Relaxed surfaces of RbB2F7 (C2)

Miller indices refer to the conventional cell with roughly a = 7.4 Å, b = 7.3 Å, c = 5.2 Å, beta = 90.9°. A slab's termination, or an adsorbate's site, needn't be the most stable one. Unless it was free, the lattice is the bulk crystal's, which may come from another functional.

A (100) slab (6 B, 21 F and 3 Rb atoms), relaxed in r2SCAN with the first 12 atoms held:
30
Lattice="5.2098 0 0 0 7.0835 0 0 0 28.0273" pbc="T T F"
F 0.217 3.243 11.849
F 0.089 6.785 12.279
F 3.608 4.303 12.716
B 4.631 3.416 12.946
F 4.223 2.254 13.518
F 0.306 4.134 14.014
Rb 2.91 6.862 14.014
F 1.598 2.254 14.51
B 1.19 3.416 15.081
F 2.213 4.303 15.312
F 0.522 6.785 15.749
F 0.394 3.243 16.178
F 0.047 7.005 7.907
F 3.417 1.031 8.693
B 4.315 0.024 8.85
F 3.808 5.941 9.319
F 5.171 0.639 10.172
Rb 2.541 3.365 10.154
F 1.18 5.786 10.542
B 0.827 6.973 11.133
F 1.921 0.708 11.366
F 3.9 0.708 16.662
B 4.994 6.973 16.894
F 4.641 5.786 17.485
F 0.65 0.639 17.855
Rb 3.28 3.365 17.874
F 2.013 5.941 18.708
B 1.506 0.024 19.177
F 2.404 1.031 19.334
F 0.565 7.005 20.121

A (11-1) slab (6 B, 21 F and 3 Rb atoms), relaxed in r2SCAN with the first 13 atoms held:
30
Lattice="5.2765 0 0 0.2202 7.1939 0 0 0 27.6761" pbc="T T F"
F 5.232 6.883 11.741
F 3.394 4.581 11.839
F 0.121 3.526 12.144
B 0.321 7.007 13.059
F 0.981 0.838 13.259
F 0.702 5.836 13.629
F 4.056 0.231 13.776
Rb 2.074 3.411 14.212
F 3.269 5.905 15.246
B 3.917 7.107 15.262
F 4.71 3.25 15.532
F 2.872 0.948 15.63
F 5.096 7.087 15.935
F 0.235 3.568 7.949
B 0.635 3.553 9.225
F 1.3 4.663 9.648
F 1.147 2.371 9.67
F 4.466 3.659 10.026
Rb 2.614 7.109 10.582
B 4.199 3.511 11.494
F 3.526 2.315 11.655
B 5.111 3.426 16.844
F 0.837 4.37 16.929
F 0.173 2.242 17.447
F 3.924 3.978 17.565
Rb 1.737 6.998 17.953
F 2.834 2.36 18.933
B 3.415 3.571 19.116
F 2.565 4.605 19.349
F 4.548 3.583 19.83
